Relaxed structures: LaAgO

In LaAgO, every La atom was replaced by Y or Lu. Each began in the structure of LaAgO, and the atoms and the lattice relaxed within its symmetry.

LaAgO (P4/nmm), relaxed in BLYP (VASP):
{"group": "P4/nmm", "origin": 2, "cell": {"a": 4.158, "c": 7.955}, "sites": [["Ag", "2c", 0.25, 0.25, 0.4244], ["La", "2c", 0.25, 0.25, 0.8469], ["O", "2a", 0.25, 0.75, 0]]}

LaAgO (P4/nmm), relaxed in WC (SIESTA):
{"group": "P4/nmm", "origin": 2, "cell": {"a": 3.987, "c": 7.753}, "sites": [["Ag", "2c", 0.25, 0.25, 0.4338], ["La", "2c", 0.25, 0.25, 0.8393], ["O", "2a", 0.25, 0.75, 0]]}

YAgO (P4/nmm), relaxed in BLYP (VASP):
{"group": "P4/nmm", "origin": 2, "cell": {"a": 3.941, "c": 7.567}, "sites": [["Ag", "2c", 0.25, 0.25, 0.4347], ["O", "2a", 0.25, 0.75, 0], ["Y", "2c", 0.25, 0.25, 0.8546]]}

YAgO (P4/nmm), relaxed in HSE06 (our DFT code):
{"group": "P4/nmm", "origin": 2, "cell": {"a": 3.85, "c": 7.559}, "sites": [["Ag", "2c", 0.25, 0.25, 0.4396], ["O", "2a", 0.25, 0.75, 0], ["Y", "2c", 0.25, 0.25, 0.8554]]}

LuAgO (P4/nmm), relaxed in BLYP (VASP):
{"group": "P4/nmm", "origin": 2, "cell": {"a": 3.897, "c": 7.419}, "sites": [["Ag", "2c", 0.25, 0.25, 0.4392], ["Lu", "2c", 0.25, 0.25, 0.8553], ["O", "2a", 0.25, 0.75, 0]]}

LuAgO (P4/nmm), relaxed in HISS (our DFT code):
{"group": "P4/nmm", "origin": 2, "cell": {"a": 3.797, "c": 7.431}, "sites": [["Ag", "2c", 0.25, 0.25, 0.4402], ["Lu", "2c", 0.25, 0.25, 0.8566], ["O", "2a", 0.25, 0.75, 0]]}

LuAgO (P4/nmm), relaxed in HSE06 (our DFT code):
{"group": "P4/nmm", "origin": 2, "cell": {"a": 3.803, "c": 7.402}, "sites": [["Ag", "2c", 0.25, 0.25, 0.4395], ["Lu", "2c", 0.25, 0.25, 0.8557], ["O", "2a", 0.25, 0.75, 0]]}

LuAgO (P4/nmm), relaxed in WC (SIESTA):
{"group": "P4/nmm", "origin": 2, "cell": {"a": 3.749, "c": 7.216}, "sites": [["Ag", "2c", 0.25, 0.25, 0.4335], ["Lu", "2c", 0.25, 0.25, 0.8487], ["O", "2a", 0.25, 0.75, 0]]}

YAgO (P4/nmm), held on the lattice of LaAgO, relaxed in r2SCAN (our DFT code):
{"group": "P4/nmm", "origin": 2, "cell": {"a": 4.05, "c": 7.81}, "sites": [["Ag", "2c", 0.25, 0.25, 0.459], ["O", "2a", 0.25, 0.75, 0], ["Y", "2c", 0.25, 0.25, 0.8661]]}

YAgO (P4/nmm), held on the lattice of LaAgO, relaxed in PBEsol (our DFT code):
{"group": "P4/nmm", "origin": 2, "cell": {"a": 3.995, "c": 7.72}, "sites": [["Ag", "2c", 0.25, 0.25, 0.4579], ["O", "2a", 0.25, 0.75, 0], ["Y", "2c", 0.25, 0.25, 0.8636]]}

YAgO (P4/nmm), held on the lattice of LaAgO, relaxed in BLYP (VASP):
{"group": "P4/nmm", "origin": 2, "cell": {"a": 4.167, "c": 7.903}, "sites": [["Ag", "2c", 0.25, 0.25, 0.4709], ["O", "2a", 0.25, 0.75, 0], ["Y", "2c", 0.25, 0.25, 0.8714]]}

YAgO (P4/nmm), held on the lattice of LaAgO, relaxed in HSE06 (our DFT code):
{"group": "P4/nmm", "origin": 2, "cell": {"a": 4.047, "c": 7.951}, "sites": [["Ag", "2c", 0.25, 0.25, 0.4542], ["O", "2a", 0.25, 0.75, 0], ["Y", "2c", 0.25, 0.25, 0.8694]]}
